Relaxed structures from a DFT study of Ti on Se's site in free-standing monolayer 2H-MoSe2

They can include metastable forms and reference structures, such as a clean host or a free molecule. Learned potentials proposed many of the starting structures, and made any amorphous part.

A slab (Mo36Se71Ti, charge -1, net moment 1 μB), relaxed in r2SCAN+rVV10:
108
Lattice="19.822 0 0 -9.911 17.1663 0 0 0 19" pbc="T T F"
Se -0.004 1.915 7.712
Se 3.35 1.877 7.834
Se 16.475 1.882 7.838
Se -1.656 4.821 7.839
Se 1.652 4.821 7.839
Se -8.218 16.195 7.846
Se 8.216 16.19 7.842
Se 6.615 1.909 7.947
Se 13.208 1.91 7.947
Se 4.959 4.77 7.934
Se 14.863 4.77 7.937
Se -3.313 7.638 7.946
Se 3.312 7.637 7.945
Se -0.001 7.661 7.921
Se -6.608 13.346 7.948
Se 6.606 13.343 7.946
Se 9.912 13.35 7.935
Se -4.91 16.185 7.903
Se 4.918 16.19 7.91
Se 9.911 1.908 7.967
Se 8.261 4.768 7.969
Se 11.56 4.769 7.97
Se 6.609 7.631 7.97
Se 9.911 7.63 7.978
Se 13.212 7.631 7.97
Se -4.959 10.491 7.967
Se -1.654 10.498 7.955
Se 1.655 10.497 7.955
Se 4.958 10.489 7.967
Se 8.26 10.49 7.97
Se 11.563 10.491 7.971
Se -3.295 13.341 7.954
Se 0.001 13.348 7.959
Se 3.297 13.342 7.954
Se -1.639 16.207 7.953
Se 1.643 16.208 7.953
Mo -0.004 0.065 9.416
Mo -1.618 2.843 9.406
Mo 1.618 2.835 9.4
Mo -0.002 5.718 9.524
Mo -6.579 17.151 9.522
Mo 6.594 17.156 9.522
Mo 4.925 2.853 9.568
Mo 8.252 2.857 9.62
Mo 11.57 2.858 9.621
Mo 14.896 2.854 9.571
Mo -3.286 5.706 9.57
Mo 3.285 5.704 9.568
Mo 6.598 5.716 9.616
Mo 9.91 5.72 9.631
Mo 13.223 5.717 9.617
Mo -4.952 8.58 9.621
Mo -1.651 8.583 9.599
Mo 1.651 8.582 9.598
Mo 4.951 8.579 9.621
Mo 8.258 8.584 9.632
Mo 11.564 8.585 9.632
Mo -3.301 11.442 9.619
Mo 0 11.441 9.615
Mo 3.304 11.442 9.619
Mo -6.608 11.453 9.621
Mo 6.608 11.451 9.621
Mo 9.911 11.457 9.617
Mo -8.269 14.337 9.57
Mo -4.95 14.307 9.595
Mo -1.649 14.303 9.614
Mo 1.652 14.303 9.614
Mo 4.953 14.306 9.596
Mo 8.267 14.333 9.568
Mo -3.302 17.159 9.594
Mo 0.001 17.162 9.618
Mo 3.304 17.161 9.596
Se 3.17 1.885 11.173
Se 6.564 1.903 11.249
Se 16.649 1.891 11.175
Se -1.586 4.664 11.177
Se 1.581 4.656 11.17
Se 4.918 4.745 11.24
Se 14.902 4.747 11.241
Se 0 7.592 11.226
Se 9.911 13.4 11.243
Se -4.972 16.222 11.234
Se 4.98 16.225 11.23
Se -8.311 16.349 11.169
Se 8.313 16.338 11.17
Ti 0.018 1.931 11.284
Se 9.911 1.903 11.275
Se 13.257 1.904 11.251
Se 8.247 4.761 11.279
Se 11.574 4.762 11.279
Se -3.285 7.597 11.253
Se 3.284 7.594 11.252
Se 6.597 7.621 11.279
Se 9.911 7.629 11.288
Se 13.224 7.623 11.28
Se -4.955 10.493 11.277
Se -1.65 10.479 11.269
Se 1.651 10.478 11.269
Se 4.955 10.491 11.277
Se 8.26 10.505 11.28
Se 11.562 10.506 11.28
Se 0.001 13.349 11.272
Se -6.628 13.393 11.25
Se -3.31 13.356 11.267
Se 3.312 13.356 11.267
Se 6.627 13.39 11.251
Se -1.659 16.214 11.267
Se 1.661 16.214 11.268

A slab (Mo36Se71Ti, charge -1, net moment 1 μB), relaxed in r2SCAN+rVV10:
108
Lattice="19.822 0 0 -9.911 17.1663 0 0 0 19" pbc="T T F"
Se 0.012 1.901 7.711
Se 3.356 1.88 7.837
Se 16.484 1.878 7.843
Se -1.644 4.812 7.843
Se 1.655 4.818 7.835
Se -8.209 16.181 7.837
Se 8.217 16.185 7.835
Se 6.624 1.908 7.946
Se 13.213 1.907 7.947
Se 4.963 4.768 7.936
Se 14.869 4.766 7.934
Se -3.305 7.631 7.947
Se 3.313 7.632 7.948
Se 0.004 7.674 7.908
Se -6.6 13.337 7.946
Se 6.61 13.342 7.948
Se 9.915 13.345 7.935
Se -4.923 16.193 7.921
Se 4.917 16.185 7.906
Se 9.917 1.907 7.968
Se 8.266 4.767 7.971
Se 11.567 4.766 7.971
Se 6.613 7.628 7.971
Se 9.916 7.626 7.979
Se 13.218 7.627 7.971
Se -4.953 10.485 7.967
Se -1.652 10.499 7.954
Se 1.657 10.499 7.954
Se 4.96 10.487 7.968
Se 8.262 10.486 7.971
Se 11.567 10.485 7.97
Se -3.294 13.342 7.955
Se 0.002 13.35 7.959
Se 3.298 13.342 7.954
Se -1.64 16.208 7.955
Se 1.644 16.207 7.954
Mo 0.004 0.037 9.401
Mo -1.591 2.826 9.414
Mo 1.622 2.839 9.402
Mo 3.304 0 9.523
Mo 0.003 5.741 9.521
Mo 6.589 17.152 9.521
Mo 4.936 2.851 9.569
Mo 8.259 2.856 9.622
Mo 11.575 2.855 9.621
Mo 14.901 2.851 9.569
Mo -3.278 5.697 9.568
Mo 3.286 5.697 9.57
Mo 6.602 5.714 9.617
Mo 9.916 5.717 9.632
Mo 13.23 5.713 9.618
Mo -4.945 8.576 9.621
Mo -1.644 8.583 9.596
Mo 1.651 8.584 9.596
Mo 4.953 8.576 9.622
Mo 8.262 8.581 9.632
Mo 11.569 8.581 9.632
Mo -6.604 11.446 9.621
Mo -3.3 11.443 9.619
Mo 0.003 11.443 9.615
Mo 3.304 11.443 9.619
Mo 6.612 11.449 9.621
Mo 9.915 11.452 9.617
Mo -8.26 14.326 9.568
Mo -4.951 14.303 9.598
Mo -1.649 14.303 9.616
Mo 1.654 14.302 9.615
Mo 4.954 14.305 9.596
Mo 8.272 14.333 9.57
Mo -3.3 17.163 9.598
Mo 0.002 17.163 9.619
Mo 3.307 17.159 9.596
Se 3.18 1.899 11.173
Se 16.664 1.885 11.169
Se -1.562 4.654 11.168
Se 1.572 4.659 11.174
Se 4.922 4.744 11.241
Se 14.913 4.741 11.243
Se 0.003 7.602 11.231
Se 9.915 13.393 11.241
Se -4.984 16.229 11.226
Se 4.98 16.222 11.232
Se -8.314 16.324 11.172
Se 8.313 16.337 11.173
Ti 0.03 1.888 11.283
Se 6.572 1.904 11.253
Se 9.917 1.903 11.277
Se 13.264 1.902 11.25
Se 8.252 4.76 11.28
Se 11.581 4.759 11.28
Se -3.275 7.589 11.251
Se 3.283 7.591 11.251
Se 6.599 7.619 11.28
Se 9.915 7.627 11.289
Se 13.232 7.618 11.28
Se -4.949 10.487 11.277
Se -1.647 10.479 11.268
Se 1.653 10.479 11.268
Se 4.956 10.49 11.276
Se 8.264 10.502 11.28
Se 11.566 10.501 11.28
Se 0.002 13.35 11.272
Se -6.623 13.383 11.253
Se -3.309 13.356 11.269
Se 3.314 13.356 11.268
Se 6.63 13.389 11.25
Se -1.659 16.214 11.269
Se 1.664 16.214 11.268

A slab (Mo36Se71Ti, charge -1, net moment 1 μB), relaxed in HSE06:
108
Lattice="19.6876 0 0 -9.8438 17.05 0 0 0 19" pbc="T T F"
Se 0.001 1.893 7.706
Se 3.333 1.861 7.791
Se 16.356 1.862 7.792
Se -1.643 4.792 7.79
Se 1.643 4.79 7.791
Se -8.169 16.078 7.807
Se 8.173 16.081 7.809
Se 6.576 1.892 7.89
Se 9.844 1.893 7.911
Se 13.113 1.892 7.89
Se 4.924 4.738 7.886
Se 8.205 4.736 7.915
Se 11.483 4.736 7.914
Se 14.763 4.738 7.884
Se -3.288 7.582 7.897
Se 0.001 7.618 7.865
Se 3.289 7.58 7.9
Se 6.564 7.579 7.918
Se 9.844 7.578 7.925
Se 13.124 7.58 7.917
Se -4.924 10.418 7.917
Se -1.643 10.428 7.904
Se 1.645 10.428 7.905
Se 4.925 10.417 7.919
Se 8.203 10.418 7.921
Se 11.484 10.418 7.92
Se -6.561 13.252 7.899
Se -3.274 13.252 7.904
Se 0.001 13.258 7.909
Se 3.277 13.252 7.905
Se 6.564 13.253 7.901
Se 9.844 13.257 7.894
Se -4.894 16.081 7.871
Se -1.63 16.096 7.901
Se 1.633 16.096 7.902
Se 4.896 16.081 7.871
Mo 0.003 0.031 9.385
Mo -1.625 2.837 9.352
Mo 1.628 2.836 9.353
Mo 4.907 2.832 9.51
Mo 14.782 2.833 9.509
Mo -3.264 5.665 9.516
Mo -0.001 5.697 9.469
Mo 3.262 5.662 9.519
Mo -1.639 8.526 9.54
Mo 1.64 8.526 9.542
Mo -8.207 14.229 9.522
Mo -4.918 14.205 9.542
Mo 4.92 14.206 9.544
Mo 8.21 14.232 9.524
Mo -6.559 17.043 9.475
Mo -3.278 17.045 9.537
Mo 3.28 17.045 9.538
Mo 6.559 17.044 9.476
Mo 8.2 2.837 9.557
Mo 11.489 2.837 9.557
Mo 6.555 5.678 9.557
Mo 9.844 5.68 9.568
Mo 13.133 5.678 9.555
Mo -4.918 8.52 9.563
Mo 4.918 8.52 9.565
Mo 8.202 8.525 9.573
Mo 11.486 8.525 9.572
Mo -6.563 11.371 9.564
Mo -3.279 11.366 9.561
Mo 0.001 11.365 9.558
Mo 3.281 11.366 9.563
Mo 6.565 11.371 9.566
Mo 9.844 11.374 9.563
Mo -1.639 14.206 9.556
Mo 1.641 14.206 9.557
Mo 0.001 17.046 9.557
Se 3.176 1.885 11.106
Se 16.514 1.887 11.105
Se -1.566 4.637 11.117
Se 1.562 4.634 11.12
Se -8.248 16.203 11.127
Se 8.253 16.209 11.128
Se 6.53 1.891 11.184
Se 9.845 1.89 11.206
Se 13.159 1.892 11.184
Se 4.891 4.711 11.176
Se 8.193 4.728 11.21
Se 11.495 4.728 11.209
Se 14.797 4.713 11.175
Se -3.262 7.544 11.188
Se 0 7.55 11.167
Se 3.262 7.543 11.19
Se 6.554 7.568 11.215
Se 9.844 7.575 11.22
Se 13.135 7.568 11.213
Se -4.919 10.418 11.212
Se -1.639 10.409 11.204
Se 1.639 10.409 11.205
Se 4.921 10.419 11.213
Se 8.205 10.429 11.217
Se 11.485 10.429 11.216
Se -6.577 13.291 11.192
Se -3.286 13.265 11.204
Se 0.001 13.26 11.207
Se 3.288 13.266 11.206
Se 6.58 13.293 11.193
Se 9.845 13.298 11.184
Se -4.945 16.115 11.165
Se -1.647 16.104 11.201
Se 1.649 16.105 11.201
Se 4.946 16.117 11.167
Ti 0.002 2.002 11.294

A slab (Mo36Se71Ti, charge -2), relaxed in r2SCAN+rVV10:
108
Lattice="19.822 0 0 -9.911 17.1663 0 0 0 19" pbc="T T F"
Se 3.492 1.818 7.723
Se 16.33 1.818 7.724
Se 6.689 1.873 7.881
Se 9.911 1.883 7.91
Se 13.132 1.873 7.881
Se 4.978 4.773 7.918
Se 8.27 4.778 7.925
Se 11.552 4.778 7.925
Se 14.843 4.773 7.918
Se -1.672 4.855 7.856
Se 1.671 4.853 7.858
Se 0 7.655 7.939
Se -3.296 13.326 7.948
Se 0 13.317 7.95
Se 3.296 13.326 7.948
Se -4.912 16.171 7.911
Se -1.631 16.169 7.918
Se 1.631 16.169 7.918
Se 4.912 16.172 7.911
Se -8.253 16.255 7.9
Se 8.252 16.254 7.899
Se -3.323 7.645 7.952
Se 3.322 7.644 7.952
Se 6.614 7.656 7.951
Se 9.911 7.66 7.955
Se 13.207 7.656 7.951
Se -4.966 10.504 7.969
Se -1.656 10.48 7.966
Se 1.656 10.479 7.966
Se 4.965 10.503 7.969
Se 8.265 10.526 7.968
Se 11.557 10.526 7.968
Se -6.614 13.37 7.951
Se 6.613 13.369 7.951
Se 9.911 13.403 7.967
Se -0.001 2.06 8.065
Mo 2.006 2.89 9.399
Mo 17.816 2.894 9.398
Mo 3.361 0.024 9.528
Mo 16.462 0.024 9.528
Mo -0.001 0.058 9.541
Mo 5.041 2.801 9.52
Mo 14.78 2.801 9.52
Mo 8.284 2.847 9.568
Mo 11.537 2.847 9.568
Mo 3.307 5.719 9.574
Mo 6.622 5.729 9.581
Mo 9.911 5.731 9.588
Mo 13.2 5.729 9.581
Mo 16.514 5.72 9.574
Mo -0.001 5.757 9.573
Mo -1.653 8.573 9.616
Mo 1.653 8.572 9.616
Mo 4.965 8.592 9.618
Mo 8.26 8.607 9.615
Mo 11.561 8.607 9.615
Mo 14.856 8.593 9.618
Mo -3.303 11.44 9.621
Mo 0 11.427 9.62
Mo 3.302 11.44 9.622
Mo -6.613 11.473 9.623
Mo 6.612 11.473 9.623
Mo 9.911 11.486 9.623
Mo -4.939 14.295 9.597
Mo -1.645 14.283 9.601
Mo 1.644 14.283 9.601
Mo 4.939 14.295 9.597
Mo -8.244 14.37 9.595
Mo 8.244 14.37 9.595
Mo -3.263 17.148 9.563
Mo 0 17.142 9.578
Mo 3.262 17.148 9.563
Ti -0.001 2.552 10.804
Se 3.382 1.893 11.205
Se 6.646 1.886 11.222
Se 9.911 1.89 11.233
Se 13.175 1.886 11.222
Se 16.441 1.893 11.204
Se -1.626 4.683 11.206
Se 1.624 4.681 11.205
Se 4.975 4.723 11.198
Se 14.846 4.723 11.197
Se 8.263 4.758 11.233
Se 11.558 4.759 11.232
Se -4.939 16.224 11.215
Se -1.643 16.2 11.244
Se 1.642 16.199 11.244
Se 4.939 16.225 11.215
Se -8.266 16.359 11.221
Se 8.265 16.358 11.222
Se -3.313 7.601 11.26
Se -0.001 7.611 11.268
Se 3.312 7.6 11.26
Se 6.614 7.622 11.26
Se 9.911 7.634 11.259
Se 13.207 7.622 11.26
Se -4.964 10.5 11.276
Se -1.655 10.474 11.277
Se 1.655 10.474 11.277
Se 4.964 10.5 11.277
Se 8.264 10.52 11.277
Se 11.557 10.52 11.276
Se 0 13.338 11.267
Se -6.614 13.402 11.266
Se -3.299 13.352 11.268
Se 3.299 13.352 11.268
Se 6.614 13.402 11.266
Se 9.911 13.434 11.252

A slab (Mo36Se71Ti, charge -2, net moment 2 μB), relaxed in r2SCAN+rVV10:
108
Lattice="19.822 0 0 -9.911 17.1663 0 0 0 19" pbc="T T F"
Se 0.001 1.933 7.714
Se 3.378 1.855 7.795
Se 16.447 1.854 7.795
Se -1.658 4.847 7.811
Se 1.66 4.848 7.81
Se 6.629 1.902 7.93
Se 13.196 1.902 7.929
Se 4.958 4.778 7.925
Se 14.868 4.778 7.926
Se -3.314 7.648 7.944
Se 3.317 7.649 7.944
Se 0.001 7.662 7.931
Se -8.251 16.214 7.876
Se -4.916 16.181 7.906
Se -1.64 16.201 7.948
Se 1.642 16.201 7.948
Se 4.919 16.181 7.906
Se 8.252 16.213 7.875
Se 9.912 1.905 7.957
Se 8.263 4.771 7.962
Se 11.562 4.771 7.962
Se 6.613 7.639 7.97
Se 9.912 7.637 7.979
Se 13.212 7.639 7.97
Se -4.963 10.497 7.976
Se -1.654 10.496 7.964
Se 1.656 10.497 7.964
Se 4.965 10.498 7.976
Se 8.263 10.497 7.98
Se 11.561 10.497 7.98
Se -3.296 13.339 7.96
Se 0.001 13.345 7.963
Se 3.299 13.34 7.96
Se -6.615 13.355 7.956
Se 6.617 13.354 7.957
Se 9.912 13.36 7.953
Mo 1.672 2.868 9.348
Mo 18.153 2.867 9.35
Mo 0 0.12 9.468
Mo 4.938 2.841 9.545
Mo 14.887 2.839 9.545
Mo 0.001 5.702 9.521
Mo -6.588 17.153 9.518
Mo 6.591 17.152 9.519
Mo 8.255 2.855 9.607
Mo 11.57 2.855 9.607
Mo -3.276 5.717 9.56
Mo 3.281 5.717 9.559
Mo 6.598 5.718 9.605
Mo 9.912 5.722 9.624
Mo 13.226 5.718 9.605
Mo -4.952 8.581 9.623
Mo -1.656 8.578 9.603
Mo 1.658 8.579 9.603
Mo 4.954 8.581 9.623
Mo 8.26 8.587 9.634
Mo 11.564 8.587 9.634
Mo -3.302 11.442 9.624
Mo 0.001 11.443 9.621
Mo 3.304 11.442 9.625
Mo -6.612 11.461 9.629
Mo 6.615 11.46 9.629
Mo 9.912 11.462 9.628
Mo -8.268 14.348 9.584
Mo -4.953 14.309 9.599
Mo -1.649 14.303 9.615
Mo 1.651 14.303 9.615
Mo 4.955 14.308 9.599
Mo 8.27 14.348 9.585
Mo -3.3 17.16 9.585
Mo 0.001 17.16 9.609
Mo 3.303 17.16 9.586
Se 3.181 1.893 11.143
Se 16.642 1.891 11.144
Se 6.568 1.903 11.236
Se 13.256 1.903 11.237
Ti 0.004 2.321 11.219
Se -1.585 4.644 11.183
Se 1.586 4.644 11.183
Se 4.919 4.737 11.216
Se 14.906 4.737 11.215
Se 0.001 7.583 11.223
Se -4.973 16.231 11.227
Se 4.975 16.23 11.227
Se -8.306 16.352 11.184
Se 8.308 16.351 11.185
Se 9.912 1.905 11.262
Se 8.245 4.759 11.265
Se 11.579 4.759 11.265
Se -3.287 7.595 11.254
Se 3.29 7.594 11.254
Se 6.6 7.616 11.276
Se 9.912 7.627 11.286
Se 13.224 7.616 11.276
Se -4.957 10.495 11.279
Se -1.65 10.476 11.272
Se 1.652 10.476 11.272
Se 4.96 10.495 11.279
Se 8.262 10.506 11.286
Se 11.562 10.505 11.286
Se -6.626 13.398 11.259
Se -3.309 13.359 11.269
Se 0.001 13.353 11.272
Se 3.311 13.359 11.269
Se 6.628 13.397 11.259
Se 9.912 13.409 11.256
Se -1.66 16.217 11.26
Se 1.662 16.217 11.26

A slab (Mo36Se71Ti, charge -2), relaxed in HSE06:
108
Lattice="19.6876 0 0 -9.8438 17.05 0 0 0 19" pbc="T T F"
Se 1.654 4.952 7.734
Se 8.023 15.984 7.736
Se 3.361 1.873 7.87
Se 16.43 1.873 7.906
Se -1.61 4.729 7.904
Se 4.928 4.759 7.926
Se -0.022 7.64 7.917
Se 6.569 7.588 7.927
Se 3.284 7.676 7.883
Se 4.893 10.438 7.912
Se 8.199 10.411 7.928
Se 1.604 10.466 7.92
Se 6.481 13.211 7.885
Se 9.828 13.246 7.93
Se 3.225 13.271 7.921
Se -8.147 16.05 7.874
Se -4.911 16.098 7.95
Se 1.606 16.115 7.95
Se 4.858 16.091 7.918
Se 6.578 1.909 7.955
Se 9.853 1.902 7.971
Se 13.136 1.896 7.953
Se 8.223 4.735 7.952
Se 11.511 4.73 7.969
Se 14.802 4.716 7.972
Se -3.277 7.571 7.953
Se 9.863 7.569 7.955
Se 13.144 7.561 7.97
Se -4.925 10.411 7.973
Se -1.668 10.446 7.95
Se 11.496 10.406 7.955
Se -6.568 13.244 7.959
Se -3.303 13.27 7.97
Se -0.039 13.285 7.951
Se -1.658 16.118 7.968
Se 0.126 1.823 8.083
Mo 1.841 3.141 9.406
Mo 9.681 16.732 9.41
Mo -1.607 2.826 9.54
Mo 0.04 5.726 9.528
Mo 3.269 5.803 9.519
Mo 8.095 14.161 9.522
Mo 6.546 16.994 9.529
Mo 6.549 0.013 9.613
Mo 9.831 0.006 9.616
Mo 11.505 2.838 9.617
Mo 14.802 2.802 9.593
Mo 4.921 2.853 9.574
Mo 8.209 2.852 9.612
Mo -3.227 5.674 9.593
Mo 6.571 5.699 9.576
Mo 9.858 5.68 9.608
Mo 13.152 5.669 9.618
Mo -4.908 8.512 9.618
Mo 8.204 8.526 9.583
Mo 11.495 8.517 9.61
Mo -1.652 8.552 9.593
Mo 1.638 8.578 9.559
Mo 4.914 8.56 9.563
Mo -3.293 11.376 9.617
Mo -0.024 11.391 9.595
Mo 3.251 11.384 9.573
Mo 6.529 11.356 9.564
Mo 9.834 11.353 9.579
Mo 13.12 11.359 9.615
Mo -4.94 14.217 9.615
Mo -1.663 14.223 9.616
Mo 1.608 14.219 9.595
Mo 4.876 14.185 9.561
Mo 11.473 14.209 9.578
Mo -6.541 17.042 9.578
Mo 3.254 17.048 9.593
Ti 0.546 1.581 10.782
Se 16.521 1.834 11.213
Se 3.202 1.924 11.204
Se -1.53 4.67 11.214
Se 14.826 4.703 11.24
Se 1.665 4.83 11.199
Se 4.887 4.786 11.186
Se 8.195 4.753 11.248
Se 0.01 7.594 11.203
Se 3.276 7.635 11.213
Se 6.549 7.593 11.22
Se 9.84 7.58 11.247
Se 1.625 10.441 11.232
Se 4.898 10.433 11.221
Se 8.183 10.423 11.222
Se 6.511 13.238 11.215
Se 3.255 13.265 11.232
Se 9.783 13.268 11.189
Se 8.133 16.035 11.203
Se 4.913 16.087 11.204
Se -8.267 16.165 11.205
Se 6.541 1.923 11.252
Se 9.849 1.903 11.263
Se 13.161 1.881 11.255
Se 11.504 4.732 11.263
Se -3.25 7.556 11.256
Se 13.139 7.564 11.264
Se -4.926 10.412 11.265
Se -1.647 10.43 11.256
Se 11.467 10.42 11.25
Se -6.598 13.27 11.254
Se -3.304 13.272 11.266
Se -0.02 13.274 11.255
Se -4.942 16.117 11.26
Se -1.66 16.119 11.266
Se 1.629 16.104 11.256

A slab (Mo36Se71Ti, charge +1, net moment 1 μB), relaxed in HSE06:
108
Lattice="19.6876 0 0 -9.8438 17.05 0 0 0 19" pbc="T T F"
Se 0.002 1.894 7.692
Se 3.321 1.877 7.795
Se 16.417 1.916 7.833
Se -1.654 4.716 7.834
Se 1.637 4.8 7.77
Se -8.172 16.079 7.799
Se 8.148 16.075 7.771
Se 6.561 1.91 7.895
Se 9.843 1.905 7.907
Se 13.128 1.908 7.894
Se 4.928 4.742 7.874
Se 8.207 4.741 7.904
Se 11.485 4.741 7.909
Se 14.762 4.738 7.893
Se -3.292 7.569 7.895
Se -0.015 7.602 7.864
Se 3.284 7.589 7.877
Se 6.565 7.582 7.897
Se 9.845 7.578 7.909
Se 13.121 7.576 7.91
Se -4.932 10.415 7.909
Se -1.657 10.427 7.895
Se 1.632 10.43 7.885
Se 4.918 10.421 7.893
Se 8.201 10.416 7.897
Se 11.482 10.415 7.905
Se -6.579 13.256 7.898
Se -3.294 13.262 7.901
Se -0.014 13.269 7.896
Se 3.267 13.262 7.885
Se 6.554 13.253 7.877
Se 9.843 13.254 7.877
Se -4.916 16.098 7.881
Se -1.648 16.112 7.9
Se 1.626 16.112 7.894
Se 4.893 16.103 7.863
Mo 19.661 0.019 9.348
Mo 1.617 2.854 9.344
Mo -1.543 2.783 9.439
Mo 3.257 0.014 9.486
Mo 6.545 0.012 9.542
Mo 13.125 0.008 9.534
Mo 16.422 0.009 9.47
Mo 14.797 2.842 9.53
Mo 4.887 2.855 9.518
Mo -3.267 5.656 9.531
Mo -0.001 5.664 9.47
Mo 3.263 5.668 9.503
Mo 6.555 5.686 9.545
Mo -1.648 8.521 9.535
Mo 1.634 8.524 9.524
Mo 4.916 8.524 9.542
Mo -0.009 11.369 9.543
Mo 3.274 11.37 9.539
Mo 6.56 11.372 9.542
Mo 9.838 11.373 9.547
Mo -4.941 14.218 9.543
Mo -1.655 14.216 9.55
Mo 1.634 14.215 9.542
Mo 4.919 14.214 9.523
Mo 8.207 14.232 9.503
Mo 11.455 14.234 9.521
Mo 9.836 0.008 9.552
Mo 8.196 2.85 9.555
Mo 11.492 2.846 9.557
Mo 9.842 5.686 9.561
Mo 13.13 5.68 9.559
Mo 8.2 8.527 9.554
Mo 11.482 8.525 9.562
Mo 14.765 8.516 9.558
Mo -3.293 11.369 9.554
Mo 13.114 11.37 9.557
Se 16.514 1.878 11.134
Se -1.573 4.649 11.133
Se 1.577 4.657 11.112
Se 8.237 16.196 11.113
Se 3.18 1.897 11.159
Se 6.528 1.91 11.186
Se 9.843 1.9 11.204
Se 13.156 1.896 11.191
Se 4.893 4.742 11.174
Se 8.192 4.741 11.206
Se 11.489 4.736 11.211
Se 14.789 4.722 11.194
Se -3.267 7.55 11.192
Se -0.003 7.547 11.155
Se 3.261 7.555 11.171
Se 6.551 7.58 11.198
Se 9.838 7.581 11.211
Se 13.127 7.574 11.212
Se -4.928 10.418 11.206
Se -1.645 10.413 11.194
Se 1.634 10.413 11.186
Se 4.914 10.423 11.191
Se 8.195 10.428 11.199
Se 11.474 10.426 11.208
Se -6.594 13.285 11.188
Se -3.299 13.27 11.199
Se -0.007 13.265 11.194
Se 3.283 13.27 11.185
Se 6.571 13.29 11.172
Se 9.823 13.284 11.176
Se -4.959 16.125 11.172
Se -1.657 16.114 11.198
Se 1.644 16.11 11.193
Se 4.947 16.121 11.154
Se -8.258 16.195 11.163
Ti 0.527 1.6 11.308

A slab (Mo36Se71Ti), relaxed in HSE06:
108
Lattice="19.6876 0 0 -9.8438 17.05 0 0 0 19" pbc="T T F"
Se 0 1.897 7.717
Se 3.325 1.869 7.848
Se 16.363 1.87 7.848
Se -1.641 4.789 7.848
Se 1.641 4.789 7.848
Se -8.161 16.079 7.849
Se 8.161 16.079 7.85
Se 4.926 4.74 7.946
Se 14.763 4.74 7.947
Se 0 7.615 7.931
Se 9.844 13.258 7.948
Se -4.891 16.086 7.93
Se 4.892 16.086 7.931
Se 6.57 1.9 7.956
Se 9.844 1.899 7.976
Se 13.119 1.9 7.956
Se 8.205 4.739 7.977
Se 11.483 4.739 7.977
Se -3.289 7.582 7.958
Se 3.289 7.582 7.958
Se 6.565 7.58 7.977
Se 9.844 7.579 7.985
Se 13.123 7.58 7.978
Se -4.925 10.419 7.978
Se -1.644 10.428 7.966
Se 1.644 10.428 7.966
Se 4.926 10.419 7.978
Se 8.204 10.418 7.978
Se 11.484 10.418 7.978
Se -6.564 13.254 7.958
Se -3.276 13.254 7.966
Se 0 13.262 7.971
Se 3.276 13.255 7.966
Se 6.564 13.254 7.958
Se -1.632 16.102 7.965
Se 1.632 16.102 7.965
Mo 0 0.055 9.414
Mo -1.596 2.819 9.412
Mo 1.597 2.819 9.412
Mo 3.276 0.002 9.525
Mo 16.412 0.003 9.526
Mo 0 5.68 9.526
Mo 6.56 0.002 9.601
Mo 9.844 0.002 9.621
Mo 13.128 0.002 9.601
Mo 4.892 2.838 9.575
Mo 8.197 2.843 9.622
Mo 11.492 2.843 9.623
Mo 14.797 2.838 9.575
Mo -3.261 5.66 9.577
Mo 3.262 5.66 9.576
Mo 6.555 5.68 9.619
Mo 9.844 5.684 9.632
Mo 13.134 5.68 9.619
Mo -4.919 8.52 9.624
Mo -1.64 8.523 9.602
Mo 1.641 8.523 9.602
Mo 4.919 8.52 9.624
Mo 8.203 8.527 9.632
Mo 11.486 8.527 9.633
Mo -6.566 11.374 9.624
Mo -3.282 11.367 9.623
Mo 0 11.366 9.619
Mo 3.282 11.367 9.622
Mo 6.567 11.374 9.624
Mo 9.844 11.377 9.62
Mo -8.215 14.239 9.576
Mo -4.924 14.211 9.601
Mo -1.642 14.21 9.619
Mo 1.642 14.21 9.619
Mo 4.924 14.211 9.602
Mo 8.215 14.239 9.576
Ti 0 1.906 11.227
Se 3.157 1.883 11.173
Se 6.523 1.897 11.248
Se 13.166 1.897 11.248
Se 16.532 1.883 11.174
Se -1.566 4.635 11.177
Se 1.567 4.635 11.176
Se 4.889 4.717 11.24
Se 14.799 4.717 11.241
Se -3.263 7.543 11.25
Se 0 7.542 11.224
Se 3.263 7.543 11.25
Se -6.584 13.297 11.249
Se 6.585 13.297 11.249
Se 9.844 13.301 11.241
Se -4.953 16.122 11.223
Se 4.953 16.122 11.223
Se -8.255 16.22 11.176
Se 8.256 16.22 11.176
Se 9.844 1.896 11.271
Se 8.193 4.733 11.275
Se 11.495 4.733 11.275
Se 6.554 7.571 11.276
Se 9.844 7.579 11.283
Se 13.134 7.571 11.276
Se -4.922 10.42 11.273
Se -1.64 10.409 11.266
Se 1.64 10.409 11.266
Se 4.923 10.42 11.273
Se 8.205 10.431 11.276
Se 11.483 10.432 11.276
Se -3.29 13.268 11.265
Se 0 13.262 11.268
Se 3.291 13.268 11.265
Se -1.65 16.109 11.265
Se 1.651 16.109 11.265
